Relaxed structures from a DFT study of these cases:
- the reaction Hf(acac)* + F* + Hacac(g) → Hf(acac)2* + HF(g) at a top Hf atom (originally bonded to already come out onto the surface, 6.3 Å from its site, and has 6 F) on fluorinated monoclinic HfO2(-111), with 18.3 F per nm²
- the reaction Hf(acac)2* + 2 F* → Hf vacancy + HfF2(acac)2(g) at a top Hf atom (originally bonded to already come out onto the surface, 6.3 Å from its site, and has 6 F) on fluorinated monoclinic HfO2(-111), with 18.3 F per nm²
- the reaction Hf* + 4 F* → Hf vacancy + HfF4(g) at a top Hf atom (originally bonded to already come out onto the surface, 6.3 Å from its site, and has 6 F) on fluorinated monoclinic HfO2(-111), with 18.3 F per nm²
- the reaction Hf* + 4 F* + 2 Hacac(g) → Hf vacancy + HfF2(acac)2(g) + 2 HF(g) at a top Hf atom (originally bonded to already come out onto the surface, 6.3 Å from its site, and has 6 F) on fluorinated monoclinic HfO2(-111), with 18.3 F per nm²
- the reaction Hf(acac)* + F* + Sn(acac)2(g) → Hf(acac)2* + SnF(acac)(g) at a top Hf atom (originally bonded to already come out onto the surface, 6.3 Å from its site, and has 6 F) on fluorinated monoclinic HfO2(-111), with 18.3 F per nm²
- the reaction Hf* + 4 F* + 2 Sn(acac)2(g) → Hf vacancy + HfF2(acac)2(g) + 2 SnF(acac)(g) at a top Hf atom (originally bonded to already come out onto the surface, 6.3 Å from its site, and has 6 F) on fluorinated monoclinic HfO2(-111), with 18.3 F per nm²
- a top Hf atom (originally bonded to already come out onto the surface, 6.3 Å from its site, and has 6 F) carrying 1 acac (the surface has 1 F fewer) on fluorinated monoclinic HfO2(-111), with 18.3 F per nm²
- a top Hf atom (originally bonded to already come out onto the surface, 6.3 Å from its site, and has 6 F) carrying 2 acac (the surface has 2 F fewer) on fluorinated monoclinic HfO2(-111), with 18.3 F per nm²

They can include metastable forms and reference structures, such as a clean host or a free molecule. Learned potentials proposed many of the starting structures, and made any amorphous part.

A slab (C10F46H14Hf36O52), relaxed in r2SCAN+rVV10 with the first 48 atoms held:
158
Lattice="11.8704 0 0 -4.9449 11.0328 0 0 0 30" pbc="T T F"
F 9.338 1.95 6.002
F 3.736 5.632 6
F -1.868 9.308 6
F 6.496 1.331 6.55
F 0.893 5.012 6.549
F 7.156 8.689 6.55
F 2.478 2.904 6.79
F 8.741 6.584 6.793
F 3.136 10.257 6.793
F -0.059 2.375 6.91
F 6.208 6.051 6.912
F 0.603 9.726 6.913
F 7.902 3.656 7.112
F 2.297 7.333 7.113
F -3.308 11.009 7.113
F 10.588 0.273 7.436
F 4.982 3.952 7.436
F -0.624 7.63 7.437
O 4.238 0.622 7.831
Hf 9.644 2.478 7.787
O -1.368 4.301 7.831
Hf 4.039 6.155 7.787
O 4.898 7.978 7.832
Hf -1.566 9.832 7.787
Hf 6.326 0.195 8.047
Hf 0.721 3.875 8.045
Hf 6.986 7.552 8.046
Hf 3.796 2.488 8.232
Hf -1.809 6.166 8.234
Hf 4.457 9.844 8.233
F 8.348 0.873 8.5
F 2.743 4.551 8.499
F -2.862 8.229 8.502
Hf 0.484 0.349 8.714
Hf 6.749 4.027 8.713
Hf 1.143 7.705 8.713
F 1.806 2.053 8.871
O 5.873 2.157 8.941
F 8.072 5.729 8.873
O 0.267 5.835 8.941
F 2.467 9.407 8.875
O 6.533 9.512 8.942
O -0.677 2.062 9.205
O 5.588 5.74 9.205
O -0.017 9.419 9.206
O 8.494 3.226 9.455
O 2.889 6.904 9.455
O -2.716 10.583 9.456
O 4.48 10.277 10.146
O 3.786 2.93 10.176
O -1.799 6.536 10.182
O 6.539 0.207 10.449
O 0.976 3.852 10.489
O 7.298 7.555 10.48
O 0.225 0.233 10.787
O 6.473 3.95 10.817
O 0.867 7.615 10.816
Hf 5.436 2 11.107
Hf -0.07 5.626 11.092
Hf 6.17 9.309 11.073
O 4.884 7.77 11.168
O 4.166 0.428 11.328
Hf -0.334 2.235 11.295
Hf 5.987 5.994 11.302
Hf 0.352 9.672 11.327
O 9.564 1.684 11.471
Hf 8.515 3.497 11.517
O -1.345 4.04 11.473
Hf 2.938 7.167 11.506
Hf -2.706 10.834 11.533
Hf 8.299 0.12 11.617
O 4.056 5.378 11.568
O -1.596 9.054 11.573
Hf -2.855 7.458 11.721
Hf 2.742 3.819 11.76
O 8.061 5.532 12.014
O 2.403 9.245 11.96
O 1.716 1.905 12.054
O 7.173 1.922 12.284
O 1.682 5.606 12.298
O -3.993 9.268 12.371
O -1.125 6.551 12.599
O 5.077 10.2 12.567
O 4.391 2.865 12.676
O -0.436 1.392 13.315
O 6.099 6.367 13.344
O 0.499 10.06 13.386
O 3.48 7.613 13.504
O 8.626 3.607 13.605
O -2.48 10.964 13.715
O 8.075 0.091 13.755
O 2.277 3.614 13.932
O -3.157 7.261 13.863
F 0.922 7.466 13.962
Hf 2.287 9.195 14.094
Hf 1.372 1.712 14.157
F 6.256 3.802 14.172
Hf 7.767 5.396 14.16
F 0.01 4.955 14.253
Hf 5.31 11.023 14.344
F 5.517 1.408 14.512
Hf 7.623 2.021 14.455
Hf -1.098 6.801 14.546
F 6.285 8.806 14.492
Hf 4.283 3.35 14.692
Hf -3.425 9.188 14.687
O 3.965 5.316 14.785
Hf 1.884 5.588 14.859
Hf 4.912 7.119 14.939
O -1.367 8.739 14.866
Hf -0.641 10.665 15.123
F -4.684 10.913 15.233
F 3.202 1.678 15.342
F 4.08 9.457 15.28
O 9.462 1.506 15.354
F -2.405 5.523 15.446
F 0.519 2.468 15.692
F 6.602 5.937 15.706
F 1.157 9.598 15.73
F 2.696 7.306 15.753
F 7.887 3.447 16.015
F 0.249 6.488 16.072
F -2.489 10.431 16.127
F 7.219 1.145 16.278
F 8.078 8.229 16.298
F 5.008 3.25 16.466
F 2.057 4.571 16.455
F 5.075 7.567 16.789
F 4.705 0.214 16.89
Hf 8.9 2.069 17.36
H 2.949 8.585 17.776
H 1.348 0.924 17.851
O 10.871 1.768 17.91
H -2.165 6.463 17.983
O 8.865 0.136 18.12
H 2.115 2.517 18.112
O 9.413 3.937 18.066
C -0.014 2.518 18.254
C 1.309 1.851 18.42
C -1.372 4.537 18.408
C -0.153 3.883 18.509
O 7.393 2.275 18.73
H 4.74 2.415 18.668
C -1.515 5.989 18.72
C 2.97 10.496 18.67
H 0.729 4.451 18.763
H -0.552 6.494 18.761
C 3.171 9.026 18.753
H 4.216 8.795 18.953
C 6.511 1.422 19.129
C 6.746 0.052 19.152
H 1.455 1.61 19.478
H 2.518 8.569 19.494
H 1.03 10.44 19.544
C 5.213 2 19.563
H -2.018 6.091 19.686
H 4.557 1.256 20.009
H 5.386 2.829 20.252

A slab (C10F46H14Hf36O52), relaxed in r2SCAN+rVV10 with the first 48 atoms held:
158
Lattice="11.8704 0 0 -4.9449 11.0328 0 0 0 30" pbc="T T F"
F 9.338 1.95 6.002
F 3.736 5.632 6
F -1.868 9.308 6
F 6.496 1.331 6.55
F 0.893 5.012 6.549
F 7.156 8.689 6.55
F 2.478 2.904 6.79
F 8.741 6.584 6.793
F 3.136 10.257 6.793
F -0.059 2.375 6.91
F 6.208 6.051 6.912
F 0.603 9.726 6.913
F 7.902 3.656 7.112
F 2.297 7.333 7.113
F -3.308 11.009 7.113
F 10.588 0.273 7.436
F 4.982 3.952 7.436
F -0.624 7.63 7.437
O 4.238 0.622 7.831
Hf 9.644 2.478 7.787
O -1.368 4.301 7.831
Hf 4.039 6.155 7.787
O 4.898 7.978 7.832
Hf -1.566 9.832 7.787
Hf 6.326 0.195 8.047
Hf 0.721 3.875 8.045
Hf 6.986 7.552 8.046
Hf 3.796 2.488 8.232
Hf -1.809 6.166 8.234
Hf 4.457 9.844 8.233
F 8.348 0.873 8.5
F 2.743 4.551 8.499
F -2.862 8.229 8.502
Hf 0.484 0.349 8.714
Hf 6.749 4.027 8.713
Hf 1.143 7.705 8.713
F 1.806 2.053 8.871
O 5.873 2.157 8.941
F 8.072 5.729 8.873
O 0.267 5.835 8.941
F 2.467 9.407 8.875
O 6.533 9.512 8.942
O -0.677 2.062 9.205
O 5.588 5.74 9.205
O -0.017 9.419 9.206
O 8.494 3.226 9.455
O 2.889 6.904 9.455
O -2.716 10.583 9.456
O 4.48 10.277 10.146
O 3.785 2.931 10.175
O -1.8 6.537 10.181
O 6.537 0.207 10.448
O 0.974 3.848 10.483
O 7.3 7.555 10.482
O 0.224 0.233 10.79
O 6.473 3.95 10.816
O 0.866 7.616 10.816
Hf 5.436 2 11.104
Hf -0.067 5.625 11.088
Hf 6.169 9.309 11.074
O 4.886 7.768 11.166
O 4.166 0.429 11.331
Hf -0.332 2.235 11.299
Hf 5.986 5.992 11.303
Hf 0.352 9.671 11.328
O 9.567 1.682 11.471
Hf 8.518 3.495 11.513
O -1.343 4.04 11.47
Hf 2.937 7.163 11.507
Hf -2.707 10.84 11.536
Hf 8.299 0.12 11.616
O 4.057 5.376 11.571
O -1.598 9.056 11.577
Hf -2.853 7.457 11.72
Hf 2.736 3.817 11.76
O 8.064 5.529 12.016
O 2.406 9.244 11.957
O 1.71 1.909 12.06
O 7.175 1.922 12.28
O 1.681 5.601 12.283
O -3.993 9.267 12.374
O -1.124 6.549 12.598
O 5.079 10.205 12.568
O 4.387 2.867 12.671
O -0.443 1.411 13.337
O 6.1 6.357 13.347
O 0.502 10.05 13.385
O 3.498 7.622 13.5
O 8.642 3.599 13.598
O -2.492 10.968 13.713
O 8.075 0.094 13.757
O -3.157 7.259 13.866
O 2.272 3.611 13.952
F 0.935 7.457 13.961
F 6.261 3.803 14.142
Hf 2.292 9.19 14.092
Hf 1.367 1.713 14.183
Hf 7.776 5.386 14.158
F 0.016 4.953 14.265
Hf 5.305 11.027 14.347
F 5.522 1.403 14.488
Hf 7.626 2.027 14.451
Hf -1.09 6.803 14.544
F 6.279 8.799 14.481
Hf 4.291 3.345 14.68
Hf -3.421 9.192 14.667
O 3.962 5.311 14.797
Hf 1.882 5.573 14.908
Hf 4.916 7.113 14.93
O -1.368 8.739 14.863
Hf -0.628 10.664 15.131
F -4.689 10.899 15.231
F 3.225 1.674 15.339
F 4.08 9.462 15.293
O 9.439 1.484 15.39
F -2.4 5.531 15.445
F 6.618 5.938 15.706
F 1.167 9.593 15.726
F 0.558 2.4 15.77
F 2.709 7.307 15.753
F 7.904 3.492 15.986
F 0.252 6.505 16.076
F -2.481 10.435 16.111
F 7.168 1.218 16.288
F 8.04 8.279 16.309
F 5.067 3.27 16.432
F 2.038 4.572 16.501
F 5.093 7.543 16.792
F 4.722 0.192 16.894
Hf 8.82 2.054 17.389
H 1.363 1.209 17.752
H -2.689 7.001 17.879
O 10.717 1.541 17.999
O 9.545 3.89 18.036
H -1.17 6.06 18.036
H 2.921 8.662 17.986
C 11.318 0.425 18.22
O 8.505 0.205 18.261
C 5.691 10.243 18.315
C 8.914 4.951 18.389
C -2.168 6.218 18.437
C 4.297 10.2 18.427
H -3.545 10.579 18.409
C 0.912 0.516 18.462
H 6.254 9.332 18.451
O 7.314 2.614 18.676
H 4.791 3.324 18.749
C 7.569 4.951 18.763
C 3.57 8.961 18.813
C 6.833 3.781 18.933
H 7.106 5.896 19.006
H 4.241 8.14 19.043
H 1.061 0.939 19.46
C 5.449 3.801 19.477
H -2.089 6.565 19.471
H 5.102 4.811 19.684
H 2.922 9.192 19.661
H 5.415 3.201 20.389

A slab (C10F46H14Hf36O52), relaxed in r2SCAN+rVV10 with the first 48 atoms held:
158
Lattice="11.8704 0 0 -4.9449 11.0328 0 0 0 30" pbc="T T F"
F 9.338 1.95 6.002
F 3.736 5.632 6
F -1.868 9.308 6
F 6.496 1.331 6.55
F 0.893 5.012 6.549
F 7.156 8.689 6.55
F 2.478 2.904 6.79
F 8.741 6.584 6.793
F 3.136 10.257 6.793
F -0.059 2.375 6.91
F 6.208 6.051 6.912
F 0.603 9.726 6.913
F 7.902 3.656 7.112
F 2.297 7.333 7.113
F -3.308 11.009 7.113
F 10.588 0.273 7.436
F 4.982 3.952 7.436
F -0.624 7.63 7.437
O 4.238 0.622 7.831
Hf 9.644 2.478 7.787
O -1.368 4.301 7.831
Hf 4.039 6.155 7.787
O 4.898 7.978 7.832
Hf -1.566 9.832 7.787
Hf 6.326 0.195 8.047
Hf 0.721 3.875 8.045
Hf 6.986 7.552 8.046
Hf 3.796 2.488 8.232
Hf -1.809 6.166 8.234
Hf 4.457 9.844 8.233
F 8.348 0.873 8.5
F 2.743 4.551 8.499
F -2.862 8.229 8.502
Hf 0.484 0.349 8.714
Hf 6.749 4.027 8.713
Hf 1.143 7.705 8.713
F 1.806 2.053 8.871
O 5.873 2.157 8.941
F 8.072 5.729 8.873
O 0.267 5.835 8.941
F 2.467 9.407 8.875
O 6.533 9.512 8.942
O -0.677 2.062 9.205
O 5.588 5.74 9.205
O -0.017 9.419 9.206
O 8.494 3.226 9.455
O 2.889 6.904 9.455
O -2.716 10.583 9.456
O 4.482 10.276 10.148
O 3.783 2.927 10.176
O -1.796 6.534 10.179
O 6.539 0.207 10.451
O 0.979 3.852 10.491
O 7.295 7.559 10.48
O 0.223 0.234 10.791
O 6.471 3.949 10.814
O 0.867 7.611 10.817
Hf 5.435 2.001 11.105
Hf -0.067 5.625 11.09
Hf 6.168 9.312 11.079
O 4.883 7.771 11.171
O 4.166 0.429 11.33
Hf -0.33 2.235 11.303
Hf 5.982 5.993 11.299
Hf 0.352 9.672 11.33
O 9.567 1.683 11.478
Hf 8.518 3.499 11.51
O -1.344 4.04 11.468
Hf 2.938 7.164 11.504
Hf -2.708 10.844 11.538
Hf 8.301 0.118 11.618
O 4.051 5.375 11.561
O -1.597 9.057 11.575
Hf -2.852 7.459 11.71
Hf 2.738 3.809 11.766
O 8.057 5.533 12.002
O 2.407 9.24 11.955
O 1.711 1.905 12.061
O 7.176 1.927 12.277
O 1.683 5.598 12.314
O -3.992 9.27 12.376
O -1.125 6.545 12.592
O 5.086 10.206 12.581
O 4.392 2.871 12.675
O -0.441 1.42 13.344
O 6.087 6.354 13.344
O 0.505 10.063 13.383
O 3.482 7.604 13.503
O 8.623 3.616 13.596
O 8.063 0.087 13.747
O -2.49 10.972 13.717
O -3.158 7.254 13.838
O 2.27 3.603 13.948
F 0.925 7.47 13.933
Hf 7.765 5.401 14.144
Hf 2.29 9.194 14.091
Hf 1.366 1.714 14.201
F 6.256 3.803 14.169
F 0.005 4.954 14.268
Hf 10.246 0.015 14.358
Hf 7.612 2.032 14.431
F 5.504 1.41 14.491
Hf -1.104 6.8 14.539
F 6.296 8.751 14.506
Hf 4.283 3.342 14.695
Hf -3.423 9.182 14.657
O 3.965 5.309 14.786
Hf 1.891 5.611 14.824
O -1.368 8.743 14.828
Hf 4.907 7.114 14.94
Hf -0.642 10.658 15.126
F -4.696 10.866 15.22
O 9.402 1.498 15.35
F 4.094 9.46 15.286
F 3.222 1.665 15.356
F -2.414 5.522 15.436
F 6.602 5.92 15.709
F 2.711 7.314 15.746
F 1.152 9.566 15.72
F 0.546 2.362 15.796
F 7.902 3.387 16.025
F 0.253 6.542 16.047
F -2.5 10.412 16.118
F 7.139 1.068 16.237
F 8.141 8.158 16.259
F 5.051 3.271 16.449
F 2.01 4.605 16.432
F 5.081 7.54 16.809
F 4.712 0.136 16.909
Hf 8.711 1.825 17.401
O 10.217 0.394 17.671
H 0.234 4.753 17.833
H 6.762 8.8 17.89
O 10.137 3.153 18.019
H -4.373 10.413 18.018
H 5.693 4.877 18.13
C -1.787 4.392 18.38
C 6.75 9.744 18.44
C 5.392 10.34 18.356
O 7.563 3.105 18.568
C -0.473 5.047 18.607
C 8.879 5.054 18.598
O 7.815 0.518 18.701
C 7.655 4.38 18.679
H -0.555 6.13 18.66
H 8.898 6.116 18.795
H 1.1 9.634 18.763
C 6.384 5.105 18.945
H 6.526 6.181 19.012
C 4.302 9.717 18.964
C 3.058 10.326 19.045
H 4.436 8.722 19.363
H 6.995 9.516 19.479
H -0.075 4.676 19.557
C 1.853 9.617 19.556
H 2.07 8.591 19.845
H 5.93 4.719 19.861
H 1.43 10.168 20.399

A slab (C10F46H14Hf36O52), relaxed in r2SCAN+rVV10 with the first 48 atoms held:
158
Lattice="11.8704 0 0 -4.9449 11.0328 0 0 0 30" pbc="T T F"
F 9.338 1.95 6.002
F 3.736 5.632 6
F -1.868 9.308 6
F 6.496 1.331 6.55
F 0.893 5.012 6.549
F 7.156 8.689 6.55
F 2.478 2.904 6.79
F 8.741 6.584 6.793
F 3.136 10.257 6.793
F -0.059 2.375 6.91
F 6.208 6.051 6.912
F 0.603 9.726 6.913
F 7.902 3.656 7.112
F 2.297 7.333 7.113
F -3.308 11.009 7.113
F 10.588 0.273 7.436
F 4.982 3.952 7.436
F -0.624 7.63 7.437
O 4.238 0.622 7.831
Hf 9.644 2.478 7.787
O -1.368 4.301 7.831
Hf 4.039 6.155 7.787
O 4.898 7.978 7.832
Hf -1.566 9.832 7.787
Hf 6.326 0.195 8.047
Hf 0.721 3.875 8.045
Hf 6.986 7.552 8.046
Hf 3.796 2.488 8.232
Hf -1.809 6.166 8.234
Hf 4.457 9.844 8.233
F 8.348 0.873 8.5
F 2.743 4.551 8.499
F -2.862 8.229 8.502
Hf 0.484 0.349 8.714
Hf 6.749 4.027 8.713
Hf 1.143 7.705 8.713
F 1.806 2.053 8.871
O 5.873 2.157 8.941
F 8.072 5.729 8.873
O 0.267 5.835 8.941
F 2.467 9.407 8.875
O 6.533 9.512 8.942
O -0.677 2.062 9.205
O 5.588 5.74 9.205
O -0.017 9.419 9.206
O 8.494 3.226 9.455
O 2.889 6.904 9.455
O -2.716 10.583 9.456
O 3.792 2.932 10.179
O -1.794 6.55 10.177
O 4.48 10.275 10.161
O 6.574 0.217 10.467
O 0.992 3.856 10.515
O 7.286 7.559 10.481
O 0.224 0.235 10.801
O 6.464 3.949 10.812
O 0.881 7.618 10.82
Hf 5.443 1.994 11.114
Hf -0.072 5.634 11.096
Hf 6.172 9.321 11.1
O 4.18 0.411 11.233
O 4.874 7.777 11.196
Hf -0.34 2.252 11.31
Hf 5.986 6.003 11.318
Hf 0.367 9.679 11.317
O -1.359 4.063 11.407
O 9.56 1.697 11.464
Hf 8.508 3.523 11.483
Hf 2.94 7.159 11.505
Hf -2.679 10.814 11.518
Hf 8.325 0.13 11.646
O 4.049 5.359 11.579
O -1.564 9.04 11.579
Hf -2.856 7.45 11.721
Hf 2.748 3.798 11.762
O 8.034 5.544 12.01
O 2.426 9.252 11.978
O 1.704 1.872 12.051
O 7.19 1.946 12.3
O 1.675 5.601 12.338
O -3.95 9.246 12.361
O -1.13 6.538 12.601
O 5.126 10.222 12.619
O 4.34 2.752 12.695
O 6.079 6.413 13.346
O -0.493 1.663 13.36
O 0.523 10.15 13.372
O 3.379 7.521 13.524
O 2.641 0.004 13.643
O 8.682 3.664 13.554
O 8.099 0.154 13.821
O 2.263 3.6 13.928
F 6.166 3.888 13.888
O -3.15 7.228 13.872
F 0.871 7.532 13.929
Hf 1.419 1.695 14.104
Hf 2.282 9.207 14.08
Hf 7.704 5.399 14.194
F -0.003 4.965 14.273
Hf 10.208 0.142 14.392
Hf 7.686 2.191 14.425
F -4.541 10.834 14.524
Hf -1.12 6.782 14.558
F 6.37 8.661 14.614
Hf 4.294 3.392 14.701
Hf 1.91 5.68 14.73
Hf -3.408 9.123 14.701
F 5.693 1.498 14.759
O 3.965 5.341 14.782
O -1.347 8.754 14.872
Hf 4.885 7.182 14.975
Hf -0.656 10.684 15.074
F 4.104 9.367 15.162
F 3.214 1.72 15.356
O 9.37 1.685 15.422
F -2.43 5.509 15.468
F 6.555 6.041 15.725
F 1.211 9.697 15.712
F 0.321 2.017 15.845
F 7.552 3.695 15.758
F 2.645 7.349 15.768
F 0.24 6.553 16.046
F -2.608 10.505 16.047
F 1.949 4.583 16.301
F -3.656 8.174 16.35
F 5.836 10.878 16.325
F 4.986 3.375 16.48
F 4.654 0.163 16.877
F 4.953 7.528 16.864
Hf 10.517 1.809 17.277
O 9.092 3.154 17.881
H 3.073 8.833 17.892
O -0.204 3.368 18.006
H 7.651 5.962 18.045
O 9.068 0.58 18.148
H 6.924 4.338 18.059
C 9.046 4.367 18.31
H 0.967 6.139 18.304
C -0.401 4.533 18.506
C 7.693 4.968 18.496
H -3.327 9.828 18.528
H 2.112 10.216 18.471
O -0.191 0.776 18.607
C -1.676 5.082 18.633
C 4.232 10.426 18.624
C 2.99 9.605 18.666
H 1.683 4.648 18.928
C 0.804 5.285 18.965
H -1.777 6.088 19.018
C 6.647 10.584 19.018
C 5.45 9.887 19.058
H 5.455 8.865 19.407
C -3.936 9.96 19.427
H 7.5 5.089 19.566
H 2.897 9.082 19.619
H 7.788 8.994 19.904
H 0.645 5.671 19.973
H -3.389 10.636 20.086

A slab (C10F46H14Hf36O52), relaxed in r2SCAN+rVV10 with the first 48 atoms held:
158
Lattice="11.8704 0 0 -4.9449 11.0328 0 0 0 30" pbc="T T F"
F 9.338 1.95 6.002
F 3.736 5.632 6
F -1.868 9.308 6
F 6.496 1.331 6.55
F 0.893 5.012 6.549
F 7.156 8.689 6.55
F 2.478 2.904 6.79
F 8.741 6.584 6.793
F 3.136 10.257 6.793
F -0.059 2.375 6.91
F 6.208 6.051 6.912
F 0.603 9.726 6.913
F 7.902 3.656 7.112
F 2.297 7.333 7.113
F -3.308 11.009 7.113
F 10.588 0.273 7.436
F 4.982 3.952 7.436
F -0.624 7.63 7.437
O 4.238 0.622 7.831
Hf 9.644 2.478 7.787
O -1.368 4.301 7.831
Hf 4.039 6.155 7.787
O 4.898 7.978 7.832
Hf -1.566 9.832 7.787
Hf 6.326 0.195 8.047
Hf 0.721 3.875 8.045
Hf 6.986 7.552 8.046
Hf 3.796 2.488 8.232
Hf -1.809 6.166 8.234
Hf 4.457 9.844 8.233
F 8.348 0.873 8.5
F 2.743 4.551 8.499
F -2.862 8.229 8.502
Hf 0.484 0.349 8.714
Hf 6.749 4.027 8.713
Hf 1.143 7.705 8.713
F 1.806 2.053 8.871
O 5.873 2.157 8.941
F 8.072 5.729 8.873
O 0.267 5.835 8.941
F 2.467 9.407 8.875
O 6.533 9.512 8.942
O -0.677 2.062 9.205
O 5.588 5.74 9.205
O -0.017 9.419 9.206
O 8.494 3.226 9.455
O 2.889 6.904 9.455
O -2.716 10.583 9.456
O 3.804 2.91 10.18
O -1.793 6.584 10.169
O 4.476 10.293 10.168
O 6.61 0.188 10.496
O 1.008 3.875 10.502
O 7.25 7.557 10.485
O 0.208 0.265 10.807
O 6.48 3.942 10.816
O 0.884 7.619 10.819
Hf 5.488 1.982 11.11
Hf -0.113 5.655 11.097
Hf 6.153 9.337 11.11
O 4.201 0.421 11.238
Hf -0.265 2.308 11.252
O -1.379 4.086 11.286
Hf 5.976 5.991 11.293
O 4.852 7.777 11.255
Hf 0.367 9.684 11.306
Hf 8.544 3.501 11.517
Hf 2.934 7.152 11.486
Hf -2.681 10.85 11.516
O 9.669 1.694 11.608
O 4.017 5.365 11.566
O -1.569 9.046 11.551
Hf 8.387 0.113 11.729
Hf -2.859 7.486 11.719
Hf 2.785 3.746 11.778
O 1.745 1.845 12.045
O 8.026 5.547 11.989
O 2.442 9.206 12.026
O 7.245 1.902 12.288
O 1.631 5.594 12.329
O -3.973 9.276 12.31
O -1.177 6.526 12.632
O 5.079 10.159 12.65
O 4.484 2.844 12.681
F -0.188 2.626 13.33
O 5.988 6.311 13.337
O 0.458 10.058 13.358
O 8.72 3.678 13.6
O -2.286 10.973 13.593
O 3.196 7.323 13.667
O -3.219 7.345 13.843
O 8.041 0.024 13.945
O 2.395 3.677 13.91
Hf 7.686 5.394 14.094
F 0.739 7.511 14.069
Hf 2.146 9.166 14.091
Hf 1.443 1.662 14.246
O 0.179 0.075 14.269
Hf 7.692 2.121 14.444
O 6.449 3.793 14.512
F -0.009 5.182 14.504
Hf 2.009 5.647 14.462
F 6.22 8.734 14.528
F 5.67 1.339 14.635
Hf -1.272 6.884 14.611
Hf -3.529 9.368 14.572
Hf 4.506 3.395 14.748
Hf 5.187 10.743 14.667
F 9.754 1.67 14.791
O -1.476 8.845 14.946
O 3.988 5.311 15.025
Hf 4.927 7.084 15.025
Hf -0.701 10.719 15.072
F 3.341 1.712 15.17
F 3.931 9.08 15.26
F 9.311 5.532 15.453
F 6.694 6.186 15.721
F 1.13 9.714 15.742
F 0.78 2.341 15.895
F -2.772 10.801 15.919
F 2.221 7.192 15.99
F 7.686 1.954 16.347
F 8.007 8.52 16.264
F 1.643 4.93 16.361
F -0.318 6.82 16.455
F 5.51 10.615 16.548
F 4.783 3.161 16.629
F 4.506 0.162 16.908
F 4.809 7.302 16.907
Hf 1.255 6.443 17.846
H 6.764 0.273 17.954
H -0.168 2.225 18.06
O 1.965 8.317 18.342
H 5.44 5.152 18.418
H 3.278 10.397 18.423
O 0.603 4.683 18.72
O 2.986 5.815 18.696
C 2.253 10.635 18.702
H -2.723 8.291 18.759
C 1.425 9.401 18.768
C 2.634 3.5 18.919
C 1.239 3.572 18.857
C 3.453 4.624 18.897
C 0.395 2.354 18.987
H 3.096 2.532 19.04
O -0.265 7.126 19.046
H 5.282 3.532 19.149
H 0.986 1.459 19.164
C 4.914 4.554 19.162
C 0.108 9.443 19.238
C -0.695 8.316 19.314
H -0.311 10.404 19.496
H 7.174 0.136 19.653
C -2.136 8.409 19.677
H -0.33 2.498 19.791
H 5.108 5.01 20.138
H -2.386 9.37 20.122
H -2.412 7.592 20.344
